Relaxed structures from a DFT study of an adlayer of atomic H on Al-terminated RuAl(100)

They can include metastable forms and reference structures, such as a clean host or a free molecule. Learned potentials proposed many of the starting structures, and made any amorphous part.

A slab (Al48H16Ru36), relaxed in rev-vdW-DF2 with the first 48 atoms held:
100
Lattice="10.7907 0 0 -4.1503 9.9606 0 0 0 25" pbc="T T F"
Al 0 0 6
Al 4.15 0.83 6
Al 8.3 1.66 6
Al 1.66 2.49 6
Al 5.81 3.32 6
Al -0.83 4.15 6
Al 3.32 4.98 6
Al 7.471 5.81 6
Al 0.83 6.64 6
Al 4.98 7.471 6
Al -1.66 8.3 6
Al 2.49 9.131 6
Ru 2.075 0.415 7.496
Ru 6.225 1.245 7.496
Ru -0.415 2.075 7.496
Ru 3.735 2.905 7.496
Ru 7.886 3.735 7.496
Ru 1.245 4.565 7.496
Ru 5.395 5.395 7.496
Ru -1.245 6.225 7.496
Ru 2.905 7.056 7.496
Ru 7.055 7.886 7.496
Ru 0.415 8.716 7.496
Ru 4.565 9.546 7.496
Al 0 0 8.993
Al 4.15 0.83 8.993
Al 8.3 1.66 8.993
Al 1.66 2.49 8.993
Al 5.81 3.32 8.993
Al -0.83 4.15 8.993
Al 3.32 4.98 8.993
Al 7.471 5.81 8.993
Al 0.83 6.64 8.993
Al 4.98 7.471 8.993
Al -1.66 8.3 8.993
Al 2.49 9.131 8.993
Ru 2.075 0.415 10.489
Ru 6.225 1.245 10.489
Ru -0.415 2.075 10.489
Ru 3.735 2.905 10.489
Ru 7.886 3.735 10.489
Ru 1.245 4.565 10.489
Ru 5.395 5.395 10.489
Ru -1.245 6.225 10.489
Ru 2.905 7.056 10.489
Ru 7.055 7.886 10.489
Ru 0.415 8.716 10.489
Ru 4.565 9.546 10.489
Al 8.281 1.673 11.925
Al -0.84 4.161 11.914
Al 3.335 4.971 11.928
Al -1.666 8.305 11.928
Al 2.477 9.136 11.914
Al -4.124 9.943 11.921
Al 4.148 0.827 11.97
Al 1.686 2.497 11.958
Al 5.794 3.331 11.978
Al 7.473 5.814 11.97
Al 0.83 6.64 11.967
Al 4.984 7.444 11.958
Ru -0.393 2.086 13.428
Ru 4.564 9.521 13.428
Ru 1.251 4.569 13.535
Ru -1.239 6.207 13.547
Ru 2.904 7.048 13.535
Ru 0.435 8.718 13.548
Ru 2.075 0.434 13.579
Ru 6.209 1.27 13.552
Ru 3.727 2.875 13.569
Ru 7.856 3.741 13.552
Ru 5.42 5.415 13.569
Ru 7.038 7.878 13.579
Al 10.695 0.064 14.692
Al 8.388 1.602 14.673
Al -0.828 4.073 14.683
Al 3.342 4.966 14.667
Al -1.653 8.296 14.656
Al 2.563 9.158 14.683
Al 4.152 0.833 15.002
Al 1.58 2.481 14.994
Al 5.802 3.326 14.99
Al 7.469 5.807 15.002
Al 0.831 6.64 14.959
Al 4.958 7.548 14.994
H 6.228 1.259 15.232
H 3.694 2.903 15.246
H 7.874 3.728 15.232
H 1.325 4.604 15.217
H 5.382 5.434 15.246
H -1.227 6.164 15.227
H 2.9 6.967 15.217
H 0.479 8.723 15.227
H 2.068 0.373 15.263
H 7.092 7.908 15.263
H 4.175 0.731 16.599
H 1.597 2.544 16.597
H 5.801 3.326 16.59
H 7.571 5.826 16.599
H 0.834 6.637 16.566
H 4.906 7.508 16.597

A slab (Al48H16Ru36), relaxed in rev-vdW-DF2 with the first 48 atoms held:
100
Lattice="10.7907 0 0 -4.1503 9.9606 0 0 0 25" pbc="T T F"
Al 0 0 6
Al 4.15 0.83 6
Al 8.3 1.66 6
Al 1.66 2.49 6
Al 5.81 3.32 6
Al -0.83 4.15 6
Al 3.32 4.98 6
Al 7.471 5.81 6
Al 0.83 6.64 6
Al 4.98 7.471 6
Al -1.66 8.3 6
Al 2.49 9.131 6
Ru 2.075 0.415 7.496
Ru 6.225 1.245 7.496
Ru -0.415 2.075 7.496
Ru 3.735 2.905 7.496
Ru 7.886 3.735 7.496
Ru 1.245 4.565 7.496
Ru 5.395 5.395 7.496
Ru -1.245 6.225 7.496
Ru 2.905 7.056 7.496
Ru 7.055 7.886 7.496
Ru 0.415 8.716 7.496
Ru 4.565 9.546 7.496
Al 0 0 8.993
Al 4.15 0.83 8.993
Al 8.3 1.66 8.993
Al 1.66 2.49 8.993
Al 5.81 3.32 8.993
Al -0.83 4.15 8.993
Al 3.32 4.98 8.993
Al 7.471 5.81 8.993
Al 0.83 6.64 8.993
Al 4.98 7.471 8.993
Al -1.66 8.3 8.993
Al 2.49 9.131 8.993
Ru 2.075 0.415 10.489
Ru 6.225 1.245 10.489
Ru -0.415 2.075 10.489
Ru 3.735 2.905 10.489
Ru 7.886 3.735 10.489
Ru 1.245 4.565 10.489
Ru 5.395 5.395 10.489
Ru -1.245 6.225 10.489
Ru 2.905 7.056 10.489
Ru 7.055 7.886 10.489
Ru 0.415 8.716 10.489
Ru 4.565 9.546 10.489
Al 8.3 1.64 11.94
Al -0.825 4.128 11.928
Al 7.435 5.823 11.934
Al 0.854 6.657 11.937
Al -1.667 8.331 11.937
Al 4.14 0.84 11.991
Al 1.682 2.476 11.979
Al 5.787 3.317 11.991
Al 3.336 4.978 11.99
Al 4.976 7.464 11.984
Al 2.5 9.134 11.985
Al -4.15 9.959 11.984
Ru 1.243 4.549 13.45
Ru -1.252 6.237 13.428
Ru 6.2 1.238 13.545
Ru -0.39 2.064 13.539
Ru 7.891 3.739 13.456
Ru 2.918 7.063 13.545
Ru 0.438 8.724 13.548
Ru 2.067 0.431 13.561
Ru 3.739 2.91 13.577
Ru 5.376 5.39 13.564
Ru 7.03 7.888 13.553
Ru 4.571 9.538 13.559
Al 8.287 1.716 14.68
Al -0.827 4.205 14.714
Al 7.523 5.757 14.707
Al 0.804 6.545 14.698
Al -1.648 8.266 14.678
Al 0.006 0.003 14.998
Al 4.13 0.849 15.004
Al 1.65 2.575 15.005
Al 5.869 3.342 14.993
Al 3.242 4.967 14.995
Al 4.97 7.452 15.009
Al 2.499 9.13 14.99
H 2.058 0.447 15.231
H 6.181 1.222 15.216
H -0.417 2.03 15.213
H 3.793 2.9 15.241
H 5.322 5.39 15.23
H 2.915 7.078 15.214
H 7.039 7.877 15.231
H 0.447 8.716 15.225
H 4.569 9.569 15.232
H 4.112 0.755 16.596
H 1.589 2.542 16.599
H 5.91 3.321 16.591
H 3.235 5.029 16.59
H 5.03 7.446 16.601
H 2.499 9.133 16.587
H 6.637 9.956 16.595

A slab (Al48H16Ru36), relaxed in rev-vdW-DF2 with the first 48 atoms held:
100
Lattice="10.7907 0 0 -4.1503 9.9606 0 0 0 25" pbc="T T F"
Al 0 0 6
Al 4.15 0.83 6
Al 8.3 1.66 6
Al 1.66 2.49 6
Al 5.81 3.32 6
Al -0.83 4.15 6
Al 3.32 4.98 6
Al 7.471 5.81 6
Al 0.83 6.64 6
Al 4.98 7.471 6
Al -1.66 8.3 6
Al 2.49 9.131 6
Ru 2.075 0.415 7.496
Ru 6.225 1.245 7.496
Ru -0.415 2.075 7.496
Ru 3.735 2.905 7.496
Ru 7.886 3.735 7.496
Ru 1.245 4.565 7.496
Ru 5.395 5.395 7.496
Ru -1.245 6.225 7.496
Ru 2.905 7.056 7.496
Ru 7.055 7.886 7.496
Ru 0.415 8.716 7.496
Ru 4.565 9.546 7.496
Al 0 0 8.993
Al 4.15 0.83 8.993
Al 8.3 1.66 8.993
Al 1.66 2.49 8.993
Al 5.81 3.32 8.993
Al -0.83 4.15 8.993
Al 3.32 4.98 8.993
Al 7.471 5.81 8.993
Al 0.83 6.64 8.993
Al 4.98 7.471 8.993
Al -1.66 8.3 8.993
Al 2.49 9.131 8.993
Ru 2.075 0.415 10.489
Ru 6.225 1.245 10.489
Ru -0.415 2.075 10.489
Ru 3.735 2.905 10.489
Ru 7.886 3.735 10.489
Ru 1.245 4.565 10.489
Ru 5.395 5.395 10.489
Ru -1.245 6.225 10.489
Ru 2.905 7.056 10.489
Ru 7.055 7.886 10.489
Ru 0.415 8.716 10.489
Ru 4.565 9.546 10.489
Al -0.852 4.126 11.931
Al 3.347 4.967 11.934
Al 7.465 5.809 11.935
Al 0.828 6.665 11.93
Al -1.666 8.322 11.941
Al 10.784 0.006 11.988
Al 4.154 0.835 11.995
Al 8.297 1.643 11.997
Al 1.667 2.466 11.973
Al 5.805 3.306 11.993
Al 4.988 7.479 11.973
Al 2.495 9.161 11.985
Ru 1.245 4.551 13.409
Ru 2.911 7.07 13.445
Ru 7.883 3.714 13.543
Ru 5.405 5.393 13.535
Ru -1.23 6.231 13.488
Ru 7.019 7.899 13.535
Ru 0.429 8.725 13.547
Ru 2.07 0.437 13.556
Ru 6.222 1.239 13.572
Ru -0.414 2.065 13.551
Ru 3.732 2.907 13.566
Ru 4.565 9.537 13.57
Al -0.77 4.196 14.706
Al 3.248 5.045 14.699
Al 7.516 5.823 14.693
Al 0.892 6.574 14.718
Al -1.661 8.277 14.687
Al -0.001 0.007 15
Al 4.149 0.838 15
Al 8.293 1.641 14.994
Al 1.645 2.562 14.983
Al 5.802 3.312 14.988
Al 4.891 7.444 14.995
Al 2.501 9.062 14.995
H 2.071 0.445 15.227
H 6.226 1.212 15.239
H -0.43 2.054 15.22
H 3.742 2.915 15.236
H 7.891 3.72 15.22
H 5.47 5.39 15.208
H 6.974 7.884 15.212
H 0.396 8.75 15.219
H 4.589 9.558 15.235
H 4.099 0.779 16.593
H 8.344 1.719 16.587
H 1.612 2.635 16.58
H 5.806 3.415 16.583
H 4.993 7.363 16.59
H 2.464 9.042 16.591
H -4.082 9.916 16.592

A slab (Al48H18Ru36), relaxed in rev-vdW-DF2 with the first 48 atoms held:
102
Lattice="10.7907 0 0 -4.1503 9.9606 0 0 0 25" pbc="T T F"
Al 0 0 6
Al 4.15 0.83 6
Al 8.3 1.66 6
Al 1.66 2.49 6
Al 5.81 3.32 6
Al -0.83 4.15 6
Al 3.32 4.98 6
Al 7.471 5.81 6
Al 0.83 6.64 6
Al 4.98 7.471 6
Al -1.66 8.3 6
Al 2.49 9.131 6
Ru 2.075 0.415 7.496
Ru 6.225 1.245 7.496
Ru -0.415 2.075 7.496
Ru 3.735 2.905 7.496
Ru 7.886 3.735 7.496
Ru 1.245 4.565 7.496
Ru 5.395 5.395 7.496
Ru -1.245 6.225 7.496
Ru 2.905 7.056 7.496
Ru 7.055 7.886 7.496
Ru 0.415 8.716 7.496
Ru 4.565 9.546 7.496
Al 0 0 8.993
Al 4.15 0.83 8.993
Al 8.3 1.66 8.993
Al 1.66 2.49 8.993
Al 5.81 3.32 8.993
Al -0.83 4.15 8.993
Al 3.32 4.98 8.993
Al 7.471 5.81 8.993
Al 0.83 6.64 8.993
Al 4.98 7.471 8.993
Al -1.66 8.3 8.993
Al 2.49 9.131 8.993
Ru 2.075 0.415 10.489
Ru 6.225 1.245 10.489
Ru -0.415 2.075 10.489
Ru 3.735 2.905 10.489
Ru 7.886 3.735 10.489
Ru 1.245 4.565 10.489
Ru 5.395 5.395 10.489
Ru -1.245 6.225 10.489
Ru 2.905 7.056 10.489
Ru 7.055 7.886 10.489
Ru 0.415 8.716 10.489
Ru 4.565 9.546 10.489
Al 8.279 1.675 11.928
Al -0.833 4.176 11.931
Al 2.466 9.124 11.931
Al -4.118 9.939 11.929
Al 4.147 0.834 11.988
Al 1.692 2.495 11.976
Al 5.791 3.333 11.988
Al 3.337 4.969 11.986
Al 7.466 5.812 11.988
Al 0.827 6.642 11.984
Al 4.988 7.44 11.976
Al -1.667 8.306 11.987
Ru -0.4 2.08 13.422
Ru 4.567 9.53 13.422
Ru 6.217 1.266 13.536
Ru 7.863 3.735 13.536
Ru 1.268 4.571 13.527
Ru -1.249 6.234 13.541
Ru 2.909 7.032 13.527
Ru 0.405 8.716 13.541
Ru 2.08 0.42 13.551
Ru 3.728 2.898 13.559
Ru 5.399 5.405 13.559
Ru 7.053 7.879 13.551
Al 10.726 0.043 14.697
Al 8.386 1.603 14.688
Al -0.816 4.101 14.668
Al 2.541 9.137 14.668
Al 4.143 0.835 14.993
Al 1.598 2.482 14.98
Al 5.793 3.332 14.996
Al 3.336 4.97 14.995
Al 7.463 5.816 14.993
Al 0.829 6.642 14.968
Al 4.964 7.531 14.98
Al -1.665 8.304 14.989
H 2.085 0.409 15.221
H 6.227 1.257 15.212
H 3.7 2.892 15.226
H 7.876 3.73 15.212
H 1.287 4.597 15.197
H 5.394 5.433 15.226
H -1.239 6.199 15.212
H 2.892 7.005 15.197
H 7.065 7.88 15.221
H 0.441 8.72 15.212
H 4.211 0.787 16.583
H 1.541 2.483 16.576
H 5.868 3.282 16.586
H 3.316 4.983 16.584
H 7.534 5.771 16.583
H 0.832 6.639 16.563
H 4.941 7.583 16.576
H -1.702 8.329 16.58

A slab (Al48H18Ru36), relaxed in rev-vdW-DF2 with the first 48 atoms held:
102
Lattice="10.7907 0 0 -4.1503 9.9606 0 0 0 25" pbc="T T F"
Al 0 0 6
Al 4.15 0.83 6
Al 8.3 1.66 6
Al 1.66 2.49 6
Al 5.81 3.32 6
Al -0.83 4.15 6
Al 3.32 4.98 6
Al 7.471 5.81 6
Al 0.83 6.64 6
Al 4.98 7.471 6
Al -1.66 8.3 6
Al 2.49 9.131 6
Ru 2.075 0.415 7.496
Ru 6.225 1.245 7.496
Ru -0.415 2.075 7.496
Ru 3.735 2.905 7.496
Ru 7.886 3.735 7.496
Ru 1.245 4.565 7.496
Ru 5.395 5.395 7.496
Ru -1.245 6.225 7.496
Ru 2.905 7.056 7.496
Ru 7.055 7.886 7.496
Ru 0.415 8.716 7.496
Ru 4.565 9.546 7.496
Al 0 0 8.993
Al 4.15 0.83 8.993
Al 8.3 1.66 8.993
Al 1.66 2.49 8.993
Al 5.81 3.32 8.993
Al -0.83 4.15 8.993
Al 3.32 4.98 8.993
Al 7.471 5.81 8.993
Al 0.83 6.64 8.993
Al 4.98 7.471 8.993
Al -1.66 8.3 8.993
Al 2.49 9.131 8.993
Ru 2.075 0.415 10.489
Ru 6.225 1.245 10.489
Ru -0.415 2.075 10.489
Ru 3.735 2.905 10.489
Ru 7.886 3.735 10.489
Ru 1.245 4.565 10.489
Ru 5.395 5.395 10.489
Ru -1.245 6.225 10.489
Ru 2.905 7.056 10.489
Ru 7.055 7.886 10.489
Ru 0.415 8.716 10.489
Ru 4.565 9.546 10.489
Al 10.77 0.009 11.927
Al 4.167 0.832 11.916
Al 3.312 4.985 11.912
Al 7.472 5.801 11.911
Al 0.839 6.632 11.915
Al 8.306 1.651 11.98
Al 1.651 2.491 11.96
Al 5.818 3.312 11.969
Al -0.841 4.152 11.964
Al 4.985 7.481 11.964
Al -1.66 8.295 11.957
Al 2.493 9.143 11.969
Ru 2.077 0.413 13.447
Ru -0.42 2.112 13.549
Ru 3.735 2.911 13.508
Ru 7.885 3.716 13.545
Ru 1.233 4.535 13.549
Ru 5.396 5.397 13.517
Ru -1.249 6.237 13.517
Ru 2.922 7.074 13.548
Ru 7.058 7.876 13.527
Ru 0.419 8.705 13.515
Ru 6.225 1.244 13.562
Ru 4.56 9.54 13.567
Al 0.058 0.028 14.67
Al 4.085 0.816 14.677
Al 3.322 4.97 14.652
Al 7.48 5.799 14.663
Al 0.818 6.636 14.651
Al 8.304 1.653 14.982
Al 1.679 2.38 14.982
Al 5.813 3.308 14.955
Al -0.834 4.156 14.983
Al 4.99 7.482 14.97
Al -1.68 8.408 14.967
Al 2.489 9.15 14.982
H 6.18 1.242 15.238
H -0.433 2.123 15.224
H 3.73 2.971 15.191
H 7.88 3.741 15.225
H 1.29 4.547 15.238
H 5.404 5.397 15.201
H -1.27 6.274 15.197
H 2.881 7.021 15.24
H 7.074 7.793 15.211
H 0.436 8.639 15.197
H 4.605 9.548 15.241
H 8.339 1.642 16.577
H 1.726 2.494 16.58
H 5.737 3.376 16.554
H -0.855 4.278 16.577
H 5.038 7.41 16.57
H -1.642 8.261 16.566
H 2.393 9.091 16.577

A slab (Al48H18Ru36), relaxed in rev-vdW-DF2 with the first 48 atoms held:
102
Lattice="10.7907 0 0 -4.1503 9.9606 0 0 0 25" pbc="T T F"
Al 0 0 6
Al 4.15 0.83 6
Al 8.3 1.66 6
Al 1.66 2.49 6
Al 5.81 3.32 6
Al -0.83 4.15 6
Al 3.32 4.98 6
Al 7.471 5.81 6
Al 0.83 6.64 6
Al 4.98 7.471 6
Al -1.66 8.3 6
Al 2.49 9.131 6
Ru 2.075 0.415 7.496
Ru 6.225 1.245 7.496
Ru -0.415 2.075 7.496
Ru 3.735 2.905 7.496
Ru 7.886 3.735 7.496
Ru 1.245 4.565 7.496
Ru 5.395 5.395 7.496
Ru -1.245 6.225 7.496
Ru 2.905 7.056 7.496
Ru 7.055 7.886 7.496
Ru 0.415 8.716 7.496
Ru 4.565 9.546 7.496
Al 0 0 8.993
Al 4.15 0.83 8.993
Al 8.3 1.66 8.993
Al 1.66 2.49 8.993
Al 5.81 3.32 8.993
Al -0.83 4.15 8.993
Al 3.32 4.98 8.993
Al 7.471 5.81 8.993
Al 0.83 6.64 8.993
Al 4.98 7.471 8.993
Al -1.66 8.3 8.993
Al 2.49 9.131 8.993
Ru 2.075 0.415 10.489
Ru 6.225 1.245 10.489
Ru -0.415 2.075 10.489
Ru 3.735 2.905 10.489
Ru 7.886 3.735 10.489
Ru 1.245 4.565 10.489
Ru 5.395 5.395 10.489
Ru -1.245 6.225 10.489
Ru 2.905 7.056 10.489
Ru 7.055 7.886 10.489
Ru 0.415 8.716 10.489
Ru 4.565 9.546 10.489
Al 8.28 1.681 11.931
Al 4.986 7.45 11.93
Al 2.469 9.128 11.93
Al -4.124 9.95 11.931
Al 4.154 0.834 11.985
Al 1.692 2.499 11.98
Al 5.803 3.321 11.984
Al -0.835 4.183 11.981
Al 3.318 4.959 11.986
Al 7.473 5.815 11.985
Al 0.812 6.63 11.986
Al -1.656 8.294 11.984
Ru -0.402 2.094 13.416
Ru 2.093 0.413 13.533
Ru 6.228 1.262 13.544
Ru 7.877 3.751 13.533
Ru 5.396 5.389 13.535
Ru 2.883 7.022 13.511
Ru 7.071 7.894 13.544
Ru 0.409 8.714 13.535
Ru 4.56 9.538 13.451
Ru 3.736 2.897 13.557
Ru 1.24 4.557 13.552
Ru -1.253 6.223 13.557
Al 10.744 0.085 14.696
Al 8.397 1.65 14.696
Al 4.967 7.501 14.68
Al 2.523 9.13 14.681
Al 4.145 0.837 14.991
Al 1.594 2.47 14.975
Al 5.806 3.328 14.991
Al -0.823 4.081 14.975
Al 3.314 4.95 14.983
Al 7.479 5.808 14.991
Al 0.805 6.623 14.983
Al -1.651 8.299 14.991
H 2.106 0.398 15.201
H 6.247 1.257 15.219
H 3.709 2.892 15.224
H 7.857 3.758 15.201
H 1.255 4.581 15.217
H 5.388 5.422 15.207
H -1.247 6.195 15.224
H 2.874 7.009 15.189
H 7.059 7.91 15.219
H 0.442 8.718 15.207
H 4.224 0.775 16.58
H 1.601 2.417 16.568
H 5.867 3.296 16.581
H -0.875 4.067 16.568
H 3.364 5.047 16.572
H 7.392 5.857 16.58
H 0.875 6.707 16.572
H -1.704 8.344 16.581

A slab (Al48H18Ru36), relaxed in rev-vdW-DF2 with the first 48 atoms held:
102
Lattice="10.7907 0 0 -4.1503 9.9606 0 0 0 25" pbc="T T F"
Al 0 0 6
Al 4.15 0.83 6
Al 8.3 1.66 6
Al 1.66 2.49 6
Al 5.81 3.32 6
Al -0.83 4.15 6
Al 3.32 4.98 6
Al 7.471 5.81 6
Al 0.83 6.64 6
Al 4.98 7.471 6
Al -1.66 8.3 6
Al 2.49 9.131 6
Ru 2.075 0.415 7.496
Ru 6.225 1.245 7.496
Ru -0.415 2.075 7.496
Ru 3.735 2.905 7.496
Ru 7.886 3.735 7.496
Ru 1.245 4.565 7.496
Ru 5.395 5.395 7.496
Ru -1.245 6.225 7.496
Ru 2.905 7.056 7.496
Ru 7.055 7.886 7.496
Ru 0.415 8.716 7.496
Ru 4.565 9.546 7.496
Al 0 0 8.993
Al 4.15 0.83 8.993
Al 8.3 1.66 8.993
Al 1.66 2.49 8.993
Al 5.81 3.32 8.993
Al -0.83 4.15 8.993
Al 3.32 4.98 8.993
Al 7.471 5.81 8.993
Al 0.83 6.64 8.993
Al 4.98 7.471 8.993
Al -1.66 8.3 8.993
Al 2.49 9.131 8.993
Ru 2.075 0.415 10.489
Ru 6.225 1.245 10.489
Ru -0.415 2.075 10.489
Ru 3.735 2.905 10.489
Ru 7.886 3.735 10.489
Ru 1.245 4.565 10.489
Ru 5.395 5.395 10.489
Ru -1.245 6.225 10.489
Ru 2.905 7.056 10.489
Ru 7.055 7.886 10.489
Ru 0.415 8.716 10.489
Ru 4.565 9.546 10.489
Al 0.015 -0.001 11.912
Al 8.289 1.678 11.915
Al 1.673 2.498 11.917
Al 4.983 7.45 11.916
Al 2.468 9.126 11.919
Al 4.145 0.828 11.963
Al 5.822 3.328 11.96
Al -0.834 4.168 11.971
Al 3.323 4.971 11.964
Al 7.478 5.801 11.97
Al 0.812 6.648 11.968
Al -1.65 8.289 11.964
Ru 2.078 0.404 13.543
Ru 6.196 1.261 13.522
Ru -0.408 2.092 13.519
Ru 3.767 2.909 13.531
Ru 7.89 3.739 13.549
Ru 1.242 4.59 13.531
Ru 5.399 5.384 13.538
Ru 2.886 7.029 13.516
Ru 7.081 7.865 13.51
Ru 0.4 8.72 13.548
Ru 4.56 9.545 13.467
Ru -1.248 6.227 13.557
Al 1.688 2.516 14.638
Al 8.294 1.625 14.675
Al 4.975 7.495 14.659
Al 2.516 9.132 14.665
Al 6.596 9.931 14.663
Al 4.143 0.828 14.974
Al 5.82 3.335 14.984
Al -0.834 4.173 14.969
Al 3.326 4.975 14.96
Al 7.473 5.801 14.974
Al 0.815 6.646 14.976
Al -1.652 8.29 14.986
H 2.005 0.443 15.23
H 6.189 1.263 15.203
H -0.318 2.09 15.21
H 3.762 2.906 15.208
H 7.897 3.713 15.223
H 1.245 4.575 15.209
H 5.389 5.415 15.213
H -1.253 6.229 15.227
H 2.884 7.021 15.196
H 7.083 7.859 15.19
H 0.434 8.726 15.223
H 4.14 0.842 16.572
H 5.869 3.277 16.577
H -0.799 4.054 16.564
H 3.321 4.974 16.558
H 7.409 5.85 16.567
H 0.874 6.698 16.57
H -1.736 8.351 16.577

A slab (Al48H22Ru36), relaxed in rev-vdW-DF2 with the first 48 atoms held:
106
Lattice="10.7907 0 0 -4.1503 9.9606 0 0 0 25" pbc="T T F"
Al 0 0 6
Al 4.15 0.83 6
Al 8.3 1.66 6
Al 1.66 2.49 6
Al 5.81 3.32 6
Al -0.83 4.15 6
Al 3.32 4.98 6
Al 7.471 5.81 6
Al 0.83 6.64 6
Al 4.98 7.471 6
Al -1.66 8.3 6
Al 2.49 9.131 6
Ru 2.075 0.415 7.496
Ru 6.225 1.245 7.496
Ru -0.415 2.075 7.496
Ru 3.735 2.905 7.496
Ru 7.886 3.735 7.496
Ru 1.245 4.565 7.496
Ru 5.395 5.395 7.496
Ru -1.245 6.225 7.496
Ru 2.905 7.056 7.496
Ru 7.055 7.886 7.496
Ru 0.415 8.716 7.496
Ru 4.565 9.546 7.496
Al 0 0 8.993
Al 4.15 0.83 8.993
Al 8.3 1.66 8.993
Al 1.66 2.49 8.993
Al 5.81 3.32 8.993
Al -0.83 4.15 8.993
Al 3.32 4.98 8.993
Al 7.471 5.81 8.993
Al 0.83 6.64 8.993
Al 4.98 7.471 8.993
Al -1.66 8.3 8.993
Al 2.49 9.131 8.993
Ru 2.075 0.415 10.489
Ru 6.225 1.245 10.489
Ru -0.415 2.075 10.489
Ru 3.735 2.905 10.489
Ru 7.886 3.735 10.489
Ru 1.245 4.565 10.489
Ru 5.395 5.395 10.489
Ru -1.245 6.225 10.489
Ru 2.905 7.056 10.489
Ru 7.055 7.886 10.489
Ru 0.415 8.716 10.489
Ru 4.565 9.546 10.489
Al 0 0 11.928
Al 0.83 6.641 11.928
Al 4.159 0.843 11.972
Al 8.296 1.663 11.979
Al 1.666 2.484 11.97
Al 5.811 3.32 11.989
Al -0.836 4.157 11.97
Al 3.325 4.977 11.979
Al 7.462 5.798 11.972
Al 4.989 7.468 11.97
Al -1.66 8.301 11.972
Al 2.482 9.133 11.97
Ru 2.092 0.416 13.512
Ru 6.227 1.241 13.52
Ru -0.415 2.093 13.506
Ru 3.731 2.905 13.52
Ru 7.891 3.736 13.52
Ru 1.246 4.548 13.507
Ru 5.394 5.4 13.52
Ru -1.261 6.225 13.512
Ru 2.922 7.062 13.506
Ru 7.062 7.87 13.512
Ru 0.41 8.731 13.512
Ru 4.549 9.539 13.506
Al 10.787 0.003 14.642
Al 0.835 6.638 14.642
Al 4.159 0.843 14.974
Al 8.289 1.669 14.955
Al 1.67 2.494 14.965
Al 5.811 3.321 14.955
Al -0.84 4.147 14.965
Al 3.333 4.973 14.955
Al 7.463 5.798 14.974
Al 4.981 7.46 14.965
Al -1.66 8.301 14.957
Al 2.49 9.141 14.965
H 2.065 0.412 15.187
H 6.227 1.245 15.188
H -0.411 2.064 15.181
H 3.734 2.906 15.188
H 7.887 3.734 15.188
H 1.241 4.577 15.181
H 5.394 5.396 15.188
H -1.233 6.229 15.187
H 2.894 7.055 15.181
H 7.055 7.897 15.187
H 0.416 8.704 15.187
H 4.579 9.546 15.181
H 8.369 1.615 16.542
H 5.811 3.32 16.542
H 3.253 5.026 16.542
H -1.66 8.301 16.548
H 4.145 0.821 16.559
H 1.614 2.434 16.552
H -0.783 4.207 16.552
H 7.477 5.82 16.559
H 5.015 7.535 16.552
H 2.457 9.066 16.552

A slab (Al48H22Ru36), relaxed in rev-vdW-DF2 with the first 48 atoms held:
106
Lattice="10.7907 0 0 -4.1503 9.9606 0 0 0 25" pbc="T T F"
Al 0 0 6
Al 4.15 0.83 6
Al 8.3 1.66 6
Al 1.66 2.49 6
Al 5.81 3.32 6
Al -0.83 4.15 6
Al 3.32 4.98 6
Al 7.471 5.81 6
Al 0.83 6.64 6
Al 4.98 7.471 6
Al -1.66 8.3 6
Al 2.49 9.131 6
Ru 2.075 0.415 7.496
Ru 6.225 1.245 7.496
Ru -0.415 2.075 7.496
Ru 3.735 2.905 7.496
Ru 7.886 3.735 7.496
Ru 1.245 4.565 7.496
Ru 5.395 5.395 7.496
Ru -1.245 6.225 7.496
Ru 2.905 7.056 7.496
Ru 7.055 7.886 7.496
Ru 0.415 8.716 7.496
Ru 4.565 9.546 7.496
Al 0 0 8.993
Al 4.15 0.83 8.993
Al 8.3 1.66 8.993
Al 1.66 2.49 8.993
Al 5.81 3.32 8.993
Al -0.83 4.15 8.993
Al 3.32 4.98 8.993
Al 7.471 5.81 8.993
Al 0.83 6.64 8.993
Al 4.98 7.471 8.993
Al -1.66 8.3 8.993
Al 2.49 9.131 8.993
Ru 2.075 0.415 10.489
Ru 6.225 1.245 10.489
Ru -0.415 2.075 10.489
Ru 3.735 2.905 10.489
Ru 7.886 3.735 10.489
Ru 1.245 4.565 10.489
Ru 5.395 5.395 10.489
Ru -1.245 6.225 10.489
Ru 2.905 7.056 10.489
Ru 7.055 7.886 10.489
Ru 0.415 8.716 10.489
Ru 4.565 9.546 10.489
Al -0.002 0.01 11.922
Al 7.473 5.801 11.922
Al 4.162 0.833 11.98
Al 8.298 1.651 11.97
Al 1.664 2.496 11.979
Al 5.807 3.315 11.979
Al -0.827 4.16 11.97
Al 3.309 4.978 11.98
Al 0.841 6.643 11.98
Al 4.974 7.469 11.97
Al -1.653 8.303 11.971
Al 2.48 9.129 11.98
Ru 2.088 0.417 13.509
Ru 6.232 1.246 13.52
Ru -0.42 2.096 13.506
Ru 3.736 2.905 13.518
Ru 7.891 3.715 13.507
Ru 1.239 4.566 13.52
Ru 5.384 5.394 13.509
Ru -1.234 6.233 13.512
Ru 2.911 7.057 13.519
Ru 7.056 7.886 13.5
Ru 0.411 8.715 13.519
Ru 4.555 9.539 13.512
Al -0.001 0.016 14.651
Al 7.473 5.796 14.651
Al 4.16 0.833 14.962
Al 8.29 1.658 14.966
Al 1.672 2.502 14.957
Al 5.799 3.309 14.957
Al -0.819 4.153 14.966
Al 3.311 4.978 14.962
Al 0.843 6.642 14.965
Al 4.959 7.465 14.958
Al -1.638 8.307 14.958
Al 2.479 9.13 14.964
H 2.062 0.415 15.184
H 6.23 1.244 15.188
H -0.414 2.071 15.181
H 3.736 2.906 15.186
H 7.885 3.74 15.181
H 1.241 4.568 15.188
H 5.408 5.396 15.184
H -1.257 6.229 15.187
H 2.906 7.055 15.187
H 7.055 7.89 15.179
H 0.415 8.716 15.187
H 4.581 9.543 15.187
H 4.142 0.829 16.548
H 1.608 2.431 16.543
H 5.864 3.38 16.544
H 3.329 4.982 16.548
H 5.083 7.487 16.546
H -1.763 8.286 16.546
H 8.371 1.624 16.552
H -0.899 4.188 16.552
H 0.814 6.645 16.551
H 2.508 9.127 16.55
